Relaxed point defects in Ho2ZnTe2S2O14 (P-1)

Each is one defect in a periodic cell, named by the atoms that it adds and removes. Nearby atoms may have rearranged, and its site needn't be the most stable one. Unless it was free, the lattice is the bulk crystal's, which may come from another functional.

O in place of one S atom (Ho8O57S7Te8Zn4, charge -2), loosely relaxed in r2SCAN:
84
Lattice="5.8618 7.7416 -0.0058 -6.9189 4.4245 -6.9795 -8.1479 3.351 6.9398" pbc="T T T"
Te -3.591 10.598 -6.027
O -2.082 11.498 -5.32
O -1.47 8.36 -5.196
O -3.676 7.391 -5.015
O -4.43 10.028 -4.447
O 0.801 10.102 -4.168
O -1.706 6.319 -4.063
O -6.898 6.419 -4.131
Ho -6.46 4.116 -3.688
Ho -5.497 11.819 -3.472
Ho -5.175 8.108 -3.428
Ho -0.149 8.133 -3.089
O -9.817 5.835 -2.899
O -4.696 5.811 -2.918
O -1.533 10 -2.852
O -6.574 9.804 -2.804
O -2.733 4.652 -2.044
O -4.167 10.993 -1.986
O -7.199 12.468 -2.021
O -7.808 4.749 -1.948
O -4.971 3.785 -1.773
S -4.141 4.995 -1.795
S 1.148 4.977 -1.756
O -8.685 5.839 -1.845
O -3.684 8.38 -1.823
O 1.669 8.417 -1.838
O -8.856 8.491 -1.753
O -9.4 11.492 -1.758
Te -2.718 9.969 -1.366
O -11.48 7.775 -1.186
O -1.002 7.841 -1.171
Te -2.727 1.557 -1.137
O -6.283 7.775 -1.125
Te -7.32 9.367 -1.138
O -9.291 5.757 -0.554
O -4.231 5.723 -0.528
O 1.059 5.693 -0.488
O -8.76 13.473 -0.529
Zn -9.824 7.689 -0.031
Zn -4.534 7.742 -0.038
Zn 0.506 7.86 0.003
O -0.383 1.992 0.456
O -10.231 9.733 0.476
O -5.07 9.751 0.537
O 0.395 9.863 0.518
O 2.296 7.755 1.014
Te -7.081 6.189 1.087
Te -1.792 6.303 1.107
O -13.404 7.722 1.112
O -8.186 7.736 1.191
O -2.993 7.761 1.237
Te -6.499 13.865 1.154
S -0.549 2.76 1.691
O 0.228 4.001 1.659
S -10.39 10.465 1.736
O -4.368 11.738 1.722
S -5.659 2.774 1.804
O -4.969 4.076 1.832
O -10.823 7.033 1.751
O -5.592 7.099 1.777
O -0.313 7.174 1.845
S -5.179 10.502 1.797
O -1.974 3.032 1.9
O -1.231 10.699 2.06
O -6.576 10.794 2.079
O -7.898 5.627 2.695
O -2.614 5.673 2.717
O -4.522 9.726 2.9
O 0.851 9.738 2.909
Ho -9.275 7.392 3.342
Ho -4.026 7.39 3.324
Ho -3.398 3.704 3.601
Ho -2.818 11.415 3.555
O -7.627 9.107 4.077
O -2.306 9.099 4.072
O -10.026 5.428 4.194
O -4.798 5.446 4.244
O -5.582 8.049 4.904
O -7.136 4.001 5.158
O -7.77 7.069 5.206
S -1.703 8.313 5.187
O -3.909 11.091 5.726
Te -5.631 4.904 5.836
Zn -2.265 11.06 6.895

O in place of one S atom (Ho8O57S7Te8Zn4, charge -4), loosely relaxed in r2SCAN:
84
Lattice="5.8618 7.7416 -0.0058 -6.9189 4.4245 -6.9795 -8.1479 3.351 6.9398" pbc="T T T"
Zn -1.061 12.143 -6.97
Te -3.519 10.558 -5.921
O -1.584 8.448 -5.308
S -7.464 7.099 -5.176
O -6.711 8.35 -5.18
O -2.041 11.476 -5.192
O -3.675 7.288 -4.935
O -4.433 9.95 -4.422
O -6.891 6.296 -4.056
O -1.554 6.401 -4.147
O 0.798 10.14 -4.14
Ho -5.523 11.839 -3.465
Ho -6.483 4.017 -3.401
Ho -5.115 8.085 -3.307
Ho -0.194 8.02 -2.939
O -4.695 5.662 -2.839
O -10.217 5.978 -2.785
O -1.555 9.711 -2.831
O -6.515 9.828 -2.726
O -2.482 4.917 -2.085
O -4.027 11.16 -2.111
O -9.01 5.914 -2.009
O -7.26 12.475 -2.029
S -3.916 4.972 -1.761
O 1.666 8.424 -1.773
O -3.751 8.457 -1.787
O -8.923 8.627 -1.815
O -4.446 3.61 -1.707
O -7.266 4.068 -1.462
Te -2.605 10.276 -1.305
O -11.536 7.863 -1.243
Te -2.714 1.612 -1.136
O -6.394 7.754 -1.09
Te -7.373 9.39 -1.121
O -0.9 7.484 -0.969
O -9.355 5.902 -0.59
O -8.835 13.504 -0.574
O 1.145 5.534 -0.454
O -4.105 5.7 -0.507
Zn -9.884 7.725 -0.093
Zn -4.482 7.831 -0.101
Zn 0.646 7.81 0.103
O -10.262 9.765 0.435
O -0.371 1.974 0.521
O -5.172 9.842 0.524
O 0.286 9.81 0.456
Te -7.146 6.24 0.881
Te -1.749 6.322 0.967
O -13.385 7.766 1.033
O 2.346 7.716 1.132
O -8.198 7.82 1.138
O -2.944 7.788 1.183
Te -6.51 13.92 1.185
O -5.61 7.105 1.627
S -5.765 2.778 1.717
O -5.004 4.038 1.721
S -10.394 10.503 1.694
O -10.853 7.121 1.79
S -5.259 10.54 1.812
O -4.491 11.806 1.763
O -0.301 7.121 1.858
O -1.336 10.79 1.918
O -1.976 2.907 2.008
O -6.652 10.786 2.16
O -7.952 5.658 2.538
O -2.665 5.665 2.599
O -4.54 9.746 2.86
O 0.644 9.742 2.854
Ho -4.032 7.338 3.173
Ho -9.205 7.419 3.253
Ho -2.833 11.473 3.499
Ho -3.474 3.723 3.566
O -2.288 9.185 4.008
O -4.9 5.465 4.143
O -7.582 9.063 4.116
O -10.036 5.498 4.191
O -5.494 8.059 4.852
O -7.192 4.046 5.111
O -7.64 6.971 5.128
O -2.573 7.144 5.126
S -1.761 8.368 5.131
S -6.91 8.257 5.179
O -3.899 11.147 5.72
Te -5.699 4.969 5.776

O in place of one S atom (Ho8O57S7Te8Zn4, charge -6), loosely relaxed in r2SCAN:
84
Lattice="5.8618 7.7416 -0.0058 -6.9189 4.4245 -6.9795 -8.1479 3.351 6.9398" pbc="T T T"
Te -3.593 10.483 -5.971
O -6.144 8.066 -5.422
O -2.05 11.378 -5.388
S -7.3 7.191 -5.256
O -3.572 7.261 -4.804
O -4.426 9.988 -4.392
O -1.375 6.473 -4.221
O 0.629 10.281 -4.121
O -7.045 6.405 -4.013
O -10.316 6.244 -3.756
Ho -5.36 12.156 -3.607
Ho -6.932 4.083 -3.358
Ho -5.061 8.104 -3.242
Ho -0.082 8.211 -3.187
O -1.743 9.62 -3.011
O -3.261 11.974 -2.895
O -6.547 9.729 -2.775
O -4.874 5.553 -2.71
O -2.53 5.131 -2.174
O -7.231 12.406 -2.026
O -3.841 11.032 -1.93
O 1.696 8.462 -1.849
S -3.924 4.953 -1.719
S 1.158 5.018 -1.727
O -8.866 8.473 -1.745
O -9.428 11.485 -1.695
O -4.215 3.531 -1.615
O -3.75 8.318 -1.636
O -1.171 11.413 -1.326
O -11.471 7.769 -1.23
O -0.914 7.974 -1.189
Te -2.296 9.806 -1.173
Te -2.72 1.62 -1.091
O -6.35 7.717 -1.101
Te -7.332 9.332 -1.126
O 0.973 5.698 -0.453
O -8.727 13.492 -0.54
O -4.102 5.623 -0.425
O -9 5.835 -0.1
Zn -9.812 7.574 -0.105
Zn 0.575 7.877 0.026
Zn -4.595 7.721 0.063
O -10.317 9.688 0.442
O -5.105 9.944 0.52
O -0.514 1.889 0.556
O 0.284 9.837 0.586
Te -7.369 6.117 0.84
O 2.331 7.677 0.988
O -13.395 7.866 0.956
Te -1.808 6.366 1.093
O -8.145 7.871 1.21
O -2.878 7.906 1.243
Te -12.414 6.291 1.266
O -9.716 11.793 1.462
O -5.536 7.192 1.729
S -10.339 10.491 1.664
O -0.22 7.054 1.782
S -0.136 10.447 1.849
S -5.245 10.618 1.803
O -1.549 10.919 1.755
O -4.512 11.895 1.832
O -1.604 3.56 1.865
O -10.935 7.23 1.921
O -5.153 3.889 2.097
O -6.663 10.864 2.086
O -8.028 5.698 2.629
O -2.66 5.813 2.69
O -0.079 9.502 2.941
O -4.591 9.823 2.89
Ho -4.145 7.446 3.247
Ho -9.197 7.497 3.259
Ho -3.345 3.791 3.533
Ho -2.856 11.532 3.539
O -2.388 9.084 4.107
O -7.579 9.166 4.107
O -4.828 5.527 4.29
O -10.012 5.578 4.278
O -5.557 8.149 4.988
O -7.141 4.033 5.104
O -7.725 7.092 5.176
S -1.726 8.294 5.188
O -3.898 11.149 5.652
Te -5.636 4.887 5.853
Zn -2.315 11.022 6.874

O in place of one S atom (Ho8O57S7Te8Zn4, charge -8), loosely relaxed in r2SCAN:
84
Lattice="5.8618 7.7416 -0.0058 -6.9189 4.4245 -6.9795 -8.1479 3.351 6.9398" pbc="T T T"
S -7.399 7.071 -5.198
O -2.013 11.59 -5.216
O -3.587 7.467 -5.098
O -1.323 8.373 -5.127
O -4.371 10.117 -4.405
O 0.825 9.97 -4.215
O -6.801 6.296 -4.088
O -1.73 6.354 -4.028
Ho -6.352 4.005 -3.522
Ho -4.966 8.269 -3.443
Ho -5.615 11.698 -3.372
O -4.483 5.7 -2.972
Ho -0.185 7.969 -2.921
O -6.557 9.695 -2.809
O -1.325 9.785 -2.772
O -10.404 5.988 -2.718
O -4.11 11.136 -1.952
O -7.324 12.331 -1.98
O -2.485 4.789 -1.905
O -9.235 5.917 -1.885
O -8.932 8.598 -1.856
O -3.414 8.556 -1.946
O -4.604 3.661 -1.823
S -3.94 4.958 -1.802
O -7.381 4.252 -1.715
S 1.199 4.921 -1.7
O 1.591 8.288 -1.717
O -5.872 7.682 -1.529
Te -2.531 10.361 -1.349
O -11.502 7.969 -1.172
Te -7.247 9.013 -1.055
Te 3.198 8.962 -0.923
O -0.946 7.435 -0.845
O -4.199 5.69 -0.558
O -8.866 13.412 -0.578
O -9.62 5.966 -0.478
O 1.128 5.579 -0.411
Zn -4.306 7.832 -0.345
Zn -9.144 15.402 -0.108
Zn -9.875 7.852 0.006
Zn 0.559 7.929 0.243
O 0.303 9.918 0.44
O -0.379 1.908 0.513
O -10.107 9.842 0.466
O -5.078 9.785 0.482
Te -7.246 6.556 0.757
Te -1.79 6.28 0.91
Te 3.295 6.534 0.932
O -13.394 7.657 1.05
O -2.998 7.746 1.092
Te -6.475 13.816 1.14
O -8.484 7.85 1.498
O -5.677 7.244 1.636
O 1.997 7.871 1.586
S -5.794 2.886 1.705
O 0.296 3.877 1.677
O -4.987 4.111 1.722
S -10.299 10.528 1.747
O -4.568 11.789 1.708
S -5.219 10.463 1.769
O -1.369 10.898 1.794
O -10.943 7.062 1.868
O -0.464 7.098 1.913
O -1.897 2.923 2.058
O -6.616 10.582 2.158
O -2.774 5.649 2.536
O -7.941 5.707 2.685
O -4.426 9.728 2.8
O 0.513 9.857 2.878
Ho -4.098 7.348 3.086
Ho -9.307 7.205 3.416
Ho -2.804 11.585 3.447
Ho -3.478 3.726 3.596
O -2.184 9.171 3.967
O -4.894 5.51 4.147
O -10.122 5.323 4.218
O -7.72 9.005 4.202
O -5.549 8.137 4.824
O -7.096 4.077 5.128
O -2.715 7.16 5.055
S -1.807 8.31 5.102
O -7.602 6.947 5.286
O -3.605 11.017 5.437
Te -5.675 5.061 5.79

O in place of one S atom (Ho8O57S7Te8Zn4, charge +1, atomic moments summing to 0.8 μB), loosely relaxed in r2SCAN:
84
Lattice="5.8618 7.7416 -0.0058 -6.9189 4.4245 -6.9795 -8.1479 3.351 6.9398" pbc="T T T"
Zn -6.916 4.421 -6.968
O -5.264 4.364 -5.789
Te -3.544 10.556 -5.787
S -2.21 7.22 -5.177
O -1.419 8.46 -5.168
O -2.021 11.455 -5.191
S -7.494 7.082 -5.111
O -6.66 8.302 -5.095
O -3.626 7.504 -4.922
O 0.955 10.019 -4.262
O -1.611 6.382 -4.095
O -4.348 10.141 -4.128
O -6.98 6.235 -3.996
Ho -6.273 3.966 -3.686
Ho -5.836 11.873 -3.696
Ho 0.149 8.035 -3.385
Ho -5.138 8.13 -3.317
O -4.667 5.808 -2.913
O -10.279 5.954 -2.796
O -6.48 9.943 -2.701
O -1.151 9.765 -2.645
O -2.718 11.801 -2.415
O -2.689 4.687 -2.023
O -7.267 12.522 -2.033
O -9.196 6.02 -1.917
S -4.098 5.021 -1.78
O -3.551 8.387 -1.778
O 1.657 8.385 -1.787
O -8.89 8.565 -1.79
O -9.466 11.544 -1.8
O -4.926 3.8 -1.74
O -3.284 11.348 -1.414
O -0.958 7.582 -1.181
O -6.288 7.832 -1.195
O -11.497 7.911 -1.159
Te -2.71 1.584 -1.135
Te -1.993 9.156 -1.057
Te -7.363 9.414 -1.121
O -9.55 5.751 -0.692
O 1.034 5.659 -0.473
O -4.202 5.763 -0.522
O -8.822 13.504 -0.522
Zn 0.71 7.68 -0.046
Zn -4.621 7.793 -0.039
Zn -9.879 7.939 0.021
O 0.237 9.737 0.435
O -4.931 9.857 0.369
O -10.244 9.894 0.468
O -0.441 1.972 0.578
Te -6.428 13.927 1.046
Te -1.873 6.127 1.073
Te -7.091 6.215 1.072
O -2.912 7.721 1.059
O -8.203 7.756 1.104
O 2.297 7.702 1.178
O -5.015 4.003 1.671
O -10.794 7.107 1.704
O -0.368 7.051 1.722
O -5.596 7.153 1.712
S -5.086 10.548 1.656
S 0.063 10.497 1.678
O -4.365 11.831 1.661
O -6.517 10.745 1.92
O -1.364 10.787 1.874
O -1.985 3.01 2.077
O -7.887 5.695 2.691
O -2.706 5.698 2.701
O 0.605 9.721 2.828
O -4.454 9.757 2.756
Ho -9.287 7.42 3.339
Ho -4.047 7.461 3.318
Ho -3.552 3.776 3.584
Ho -2.806 11.457 3.558
O -7.583 9.102 4.068
O -2.354 9.166 4.061
O -10.058 5.445 4.178
O -4.913 5.513 4.176
O -5.53 8.117 4.928
O -7.166 4.041 5.179
O -7.7 7.049 5.179
S -6.96 8.322 5.183
S -1.772 8.369 5.184
Te -5.703 5.023 5.816
O -3.915 11.126 5.762

O in place of one S atom (Ho8O57S7Te8Zn4, charge -1, atomic moments summing to 0.8 μB), loosely relaxed in r2SCAN:
84
Lattice="5.8618 7.7416 -0.0058 -6.9189 4.4245 -6.9795 -8.1479 3.351 6.9398" pbc="T T T"
Te -3.592 10.596 -6.016
O -5.26 4.398 -5.838
O -2.079 11.489 -5.318
S -7.499 7.179 -5.243
O -1.468 8.38 -5.241
O -3.666 7.389 -5.017
O -4.433 10 -4.448
O 0.832 10.095 -4.239
O -1.666 6.347 -4.095
O -6.907 6.408 -4.101
Ho -6.441 4.11 -3.692
Ho -5.505 11.8 -3.508
Ho -5.155 8.094 -3.42
Ho -0.031 8.161 -3.277
O -4.707 5.806 -2.91
O -1.417 9.959 -2.873
O -9.897 5.837 -2.819
O -6.464 9.843 -2.721
O -8.022 4.573 -2.072
O -7.211 12.475 -2.057
O -2.721 4.682 -2.042
O -3.931 10.901 -1.98
O -8.774 5.774 -1.875
O -4.945 3.77 -1.787
S -4.134 4.995 -1.79
S 1.109 5.031 -1.755
O -3.669 8.361 -1.806
O 1.627 8.415 -1.807
O -8.822 8.48 -1.776
O -9.414 11.512 -1.743
Te -2.355 9.607 -1.283
O -11.495 7.808 -1.178
O -1.061 8.015 -1.235
Te -2.744 1.574 -1.136
O -6.281 7.764 -1.127
Te -7.308 9.358 -1.104
O -9.311 5.753 -0.557
O -4.238 5.713 -0.52
O 0.983 5.777 -0.501
O -8.736 13.497 -0.533
Zn -9.811 7.706 -0.041
Zn -4.559 7.735 -0.021
Zn 0.502 7.859 -0.01
O -10.23 9.745 0.449
O -0.418 2.011 0.488
O -5.041 9.759 0.508
O 0.359 9.846 0.52
Te -7.084 6.181 1.093
O 2.282 7.746 1.078
Te -6.485 13.908 1.08
Te -1.812 6.23 1.179
O -8.176 7.736 1.18
O -2.98 7.725 1.233
O 0.187 4.008 1.719
O -10.823 7.061 1.725
S -10.383 10.478 1.709
O -4.343 11.746 1.712
S -5.669 2.764 1.811
O -4.956 4.054 1.834
O -5.593 7.095 1.781
O -0.32 7.154 1.823
S -5.146 10.511 1.764
O -2.003 3.015 1.964
O -6.553 10.808 2.032
O -1.235 10.711 2.072
O -7.903 5.651 2.711
O -2.611 5.674 2.789
O -4.526 9.732 2.883
O 0.839 9.711 2.903
Ho -9.299 7.407 3.328
Ho -4.054 7.415 3.361
Ho -3.439 3.71 3.643
Ho -2.818 11.429 3.566
O -2.332 9.111 4.076
O -7.639 9.155 4.059
O -10.066 5.434 4.186
O -4.83 5.469 4.26
O -5.617 8.097 4.939
O -7.154 4.03 5.178
O -7.813 7.128 5.217
S -1.708 8.327 5.185
O -3.938 11.108 5.734
Te -5.655 4.938 5.866
Zn -2.29 11.077 6.9

O in place of one S atom (Ho8O57S7Te8Zn4, charge -3, atomic moments summing to 0.9 μB), loosely relaxed in r2SCAN:
84
Lattice="5.8618 7.7416 -0.0058 -6.9189 4.4245 -6.9795 -8.1479 3.351 6.9398" pbc="T T T"
Te -3.515 10.548 -5.934
O -1.576 8.455 -5.254
S -7.47 7.095 -5.188
O -6.686 8.326 -5.206
O -2.033 11.452 -5.204
O -3.667 7.273 -4.945
O -4.426 9.939 -4.429
O -6.929 6.294 -4.05
O -1.553 6.385 -4.134
O 0.837 10.072 -4.119
Ho -6.441 4.001 -3.462
Ho -5.576 11.786 -3.523
Ho -5.122 8.069 -3.336
O -4.691 5.69 -2.866
Ho -0.182 8.012 -2.94
O -10.118 5.985 -2.787
O -1.508 9.724 -2.801
O -6.557 9.803 -2.778
O -2.519 4.881 -2.071
O -4.127 11.166 -2.093
O -7.233 12.488 -2.049
O -9.084 5.921 -1.882
S -3.956 4.987 -1.768
O -8.904 8.534 -1.805
O -3.725 8.506 -1.829
O -9.443 11.529 -1.84
O -4.536 3.645 -1.707
O 1.659 8.407 -1.748
O -7.439 4.187 -1.616
Te -2.652 10.292 -1.347
O -11.504 7.881 -1.247
Te -2.709 1.596 -1.125
O -6.345 7.762 -1.098
Te -7.364 9.369 -1.147
O -0.928 7.458 -0.923
O -9.534 5.859 -0.602
O -8.81 13.482 -0.567
O -4.135 5.737 -0.524
O 1.151 5.546 -0.447
Zn -4.461 7.872 -0.132
Zn -9.92 7.802 -0.02
Zn -9.182 15.478 -0.031
Zn 0.658 7.832 0.096
O -10.219 9.798 0.438
O 0.281 9.833 0.447
O -0.391 1.947 0.52
O -5.161 9.843 0.519
Te -1.745 6.358 0.895
Te -7.083 6.232 0.969
O -13.393 7.716 1.096
O 2.352 7.71 1.142
O -8.22 7.764 1.118
O -2.952 7.806 1.156
Te -6.503 13.874 1.198
S -5.752 2.789 1.717
O -5.039 4.08 1.703
O -5.605 7.141 1.676
S -10.38 10.507 1.714
O -10.835 7.093 1.777
O -0.311 7.133 1.835
S -5.248 10.54 1.807
O -4.494 11.816 1.755
O -1.979 2.943 1.985
O -1.322 10.755 1.965
O -6.641 10.759 2.167
O -7.911 5.655 2.598
O -2.674 5.695 2.586
O 0.736 9.768 2.831
O -4.51 9.758 2.852
Ho -3.985 7.383 3.191
Ho -9.215 7.406 3.293
Ho -3.459 3.832 3.505
Ho -2.831 11.454 3.52
O -2.306 9.151 4.024
O -4.895 5.495 4.143
O -7.601 9.049 4.131
O -10.042 5.483 4.197
O -5.487 8.081 4.853
O -7.172 4.023 5.125
S -1.738 8.346 5.14
O -7.617 6.962 5.153
S -6.901 8.258 5.191
O -3.894 11.135 5.727
Te -5.689 4.977 5.768

O in place of one S atom (Ho8O57S7Te8Zn4, charge -5, atomic moments summing to 0.9 μB), loosely relaxed in r2SCAN:
84
Lattice="5.8618 7.7416 -0.0058 -6.9189 4.4245 -6.9795 -8.1479 3.351 6.9398" pbc="T T T"
Te -3.603 10.552 -5.959
O -2.061 11.443 -5.359
S -7.428 7.15 -5.188
O -6.505 8.284 -5.223
O -3.624 7.309 -4.887
O -4.445 9.971 -4.405
O -1.445 6.494 -4.225
O 0.691 10.228 -4.186
O -7.009 6.324 -4.02
Ho -5.529 11.996 -3.546
Ho -6.751 4.036 -3.414
Ho -0.041 8.203 -3.295
Ho -5.072 8.11 -3.249
O -10.431 6.074 -3.086
O -1.706 9.629 -3.062
O -3.273 11.893 -3.063
O -4.803 5.601 -2.753
O -6.453 9.833 -2.673
O -2.478 5.132 -2.149
O -3.842 11.204 -2.017
O -7.333 12.364 -2.005
O 1.682 8.464 -1.869
S 1.155 5.055 -1.761
O -4.218 3.557 -1.685
S -3.887 4.976 -1.744
O -3.708 8.384 -1.678
O -8.815 8.518 -1.738
O -9.589 11.589 -1.69
O -1.128 11.403 -1.392
O -0.905 8.054 -1.243
Te -2.146 9.72 -1.186
Te -2.74 1.646 -1.127
O -6.305 7.743 -1.117
O -11.504 7.822 -1.138
Te -7.291 9.354 -1.058
O 0.984 5.747 -0.487
O -8.767 13.547 -0.538
O -4.093 5.634 -0.448
O -8.96 5.846 -0.115
Zn -9.787 7.577 -0.106
Zn -4.548 7.74 0.042
Zn 0.555 7.838 0.027
O -10.317 9.713 0.417
O -0.415 1.972 0.537
O 0.242 9.82 0.509
O -5.035 9.951 0.471
Te -7.334 6.125 0.836
O -13.414 7.872 1.01
O 2.292 7.73 1.069
Te -1.818 6.211 1.155
Te -12.384 6.31 1.189
O -2.844 7.785 1.227
O -8.111 7.891 1.19
O -9.722 11.814 1.452
S -10.371 10.52 1.633
O -5.514 7.19 1.705
O -0.232 6.974 1.76
S -0.084 10.393 1.817
S -5.202 10.615 1.763
O -1.467 10.929 1.812
O -4.483 11.897 1.809
O -10.917 7.234 1.884
O -1.89 3.184 1.957
O -6.63 10.844 2.014
O -5.012 3.761 2.079
O -8.008 5.713 2.622
O -2.631 5.718 2.773
O 0.003 9.389 2.855
O -4.565 9.813 2.851
Ho -4.139 7.422 3.244
Ho -9.193 7.507 3.232
Ho -2.846 11.551 3.545
Ho -3.404 3.682 3.698
O -7.59 9.203 4.076
O -2.375 9.156 4.085
O -10.018 5.589 4.248
O -4.846 5.502 4.289
O -5.565 8.174 4.947
O -7.147 4.067 5.133
O -7.735 7.136 5.162
S -1.805 8.342 5.195
O -3.912 11.176 5.665
Te -5.661 4.951 5.882
Zn -2.319 11.076 6.888

Ho in place of one O atom (Ho9O55S8Te8Zn4, charge +1), loosely relaxed in r2SCAN:
84
Lattice="5.8618 7.7416 -0.0058 -6.9189 4.4245 -6.9795 -8.1479 3.351 6.9398" pbc="T T T"
Te -2.924 11.071 -5.99
O -5.44 4.312 -5.82
S -7.485 6.964 -5.248
O -6.584 8.162 -5.141
O -1.579 8.581 -4.955
S -2.542 7.476 -4.591
O -4.687 9.639 -4.417
O -1.557 6.355 -4.271
O 0.872 10.058 -4.226
O -2.567 11.315 -4.178
O -7.055 6.117 -4.141
Ho -5.481 11.625 -3.723
Ho -6.423 3.979 -3.459
Ho 0.127 8.099 -3.413
Ho -5.181 8.088 -3.02
O -4.7 5.787 -2.896
O -9.755 5.83 -2.826
O -6.539 9.822 -2.616
O -1.092 9.757 -2.463
O -7.155 12.459 -2.24
O -2.598 4.841 -2.076
O -7.798 4.746 -1.786
S -4.021 5.037 -1.781
O 1.609 8.38 -1.815
O -9.343 11.469 -1.835
O -4.15 11.487 -1.767
O -4.726 3.749 -1.724
S -9.245 4.998 -1.705
O -8.904 8.49 -1.708
O -3.563 8.433 -1.627
Te -2.741 1.65 -1.349
O -11.493 7.801 -1.224
O -6.339 7.781 -1.027
Te -7.4 9.388 -1.01
O -1.032 7.648 -0.947
Te -2.019 9.273 -0.918
O -8.64 13.46 -0.665
O 0.897 5.669 -0.63
O -4.164 5.78 -0.528
O -9.482 5.689 -0.425
Zn -9.855 7.636 -0.101
Zn 0.76 7.793 0.014
Zn -4.572 7.757 0.074
O -0.362 1.965 0.404
O -5.056 9.746 0.402
O 0.311 9.766 0.431
Ho 2.158 4.357 0.721
Te -7.07 6.217 1.028
O -11.429 10.488 1.032
Te -1.774 6.171 1.057
O -8.206 7.763 1.071
O 2.417 7.78 1.109
Te -6.548 13.928 1.058
O -2.875 7.726 1.198
O -10.927 7.218 1.619
O -4.313 11.709 1.588
S -5.627 2.75 1.713
O -4.853 3.998 1.661
O -0.215 6.977 1.725
S -5.131 10.492 1.659
O -5.595 7.123 1.77
O -1.947 2.983 1.879
O -6.535 10.828 1.917
O -1.183 10.775 1.974
O -7.934 5.693 2.616
O -2.582 5.631 2.688
O -4.54 9.697 2.776
O 0.859 9.699 2.803
Ho -9.373 7.446 3.147
Ho -3.945 7.379 3.277
Ho -2.835 11.447 3.38
Ho -3.371 3.658 3.527
O -10.227 5.535 3.923
O -7.456 9.133 3.882
O -2.324 9.069 3.967
O -4.789 5.415 4.091
O -7.126 3.973 4.99
O -7.803 7.084 5.017
O -5.569 8.004 5.013
S -7.021 8.321 5.009
S -1.634 8.294 5.046
O -3.908 11.229 5.387
Te -5.656 4.899 5.652
Zn -2.23 11.076 6.65

Ho in place of one O atom (Ho9O55S8Te8Zn4, charge +3), loosely relaxed in r2SCAN:
84
Lattice="5.8618 7.7416 -0.0058 -6.9189 4.4245 -6.9795 -8.1479 3.351 6.9398" pbc="T T T"
Te -3.504 10.242 -5.756
O -5.39 4.283 -5.744
O -6.428 8.391 -5.264
S -2.326 7.132 -5.209
S -7.334 7.284 -5.204
O -1.739 8.509 -5.167
O -2.178 11.459 -5.069
O -3.762 7.222 -4.934
Ho -9.336 5.502 -4.679
O -4.387 9.857 -4.177
O 0.933 9.961 -4.219
O -6.944 6.373 -4.074
O -1.595 6.399 -4.137
Ho -6.065 11.475 -3.568
Ho -6.216 3.934 -3.513
Ho 0.054 8.021 -3.378
Ho -5.095 7.959 -3.193
O -4.682 5.689 -2.824
O -1.226 9.785 -2.688
O -4.139 12.223 -2.742
O -6.578 9.641 -2.62
O -2.56 4.783 -1.997
S -9.01 5.469 -2.001
O -7.387 12.419 -2.039
O -7.746 4.659 -1.914
O 1.618 8.312 -1.812
O -4.67 3.648 -1.694
S -3.984 4.958 -1.708
S 1.137 4.995 -1.745
O -8.871 8.43 -1.688
O -3.591 8.462 -1.716
O -11.518 7.982 -1.277
Te 3.104 9.304 -1.26
O -1.046 7.741 -1.088
Te -2.06 9.344 -1.054
O -6.292 7.66 -1.042
Te -7.372 9.232 -0.931
O -9.531 5.708 -0.636
O -4.162 5.701 -0.462
O -8.871 13.429 -0.46
O 0.93 5.643 -0.448
Zn 0.679 7.665 -0.061
Zn -9.96 7.734 -0.015
Zn -4.615 7.841 0.035
O -4.999 9.922 0.343
O -10.25 9.84 0.444
O 0.48 9.732 0.539
O -0.551 2.024 0.579
Te -7.059 6.176 1.035
Te -1.944 6.294 1.002
O -8.195 7.715 1.051
O -2.934 7.901 1.064
Te -6.484 13.877 1.082
O 2.275 7.442 1.188
S -5.172 10.606 1.639
O -4.528 11.92 1.64
O -10.887 7.141 1.721
O -0.397 7.12 1.678
O -5.617 7.162 1.736
S -5.454 2.695 1.821
O -4.827 4.021 1.772
O -6.606 10.687 1.943
O -1.836 3.289 2.094
O -0.961 10.514 2.303
O -7.902 5.641 2.638
O -2.695 5.919 2.708
O -4.451 9.843 2.713
O 1.311 9.667 2.818
Ho -9.27 7.401 3.277
Ho -4.136 7.605 3.326
Ho -2.779 11.443 3.525
Ho -3.466 4.145 3.718
O -10.103 5.441 4.096
O -7.707 9.101 4.107
O -2.456 9.151 4.147
O -4.988 5.652 4.196
O -5.571 8.276 4.939
O -7.194 4.081 5.177
O -7.636 7.01 5.156
O -2.697 7.087 5.233
S -1.882 8.301 5.231
O -3.897 11.15 5.743
Te -5.743 5.075 5.825
Zn -2.229 11.018 6.828
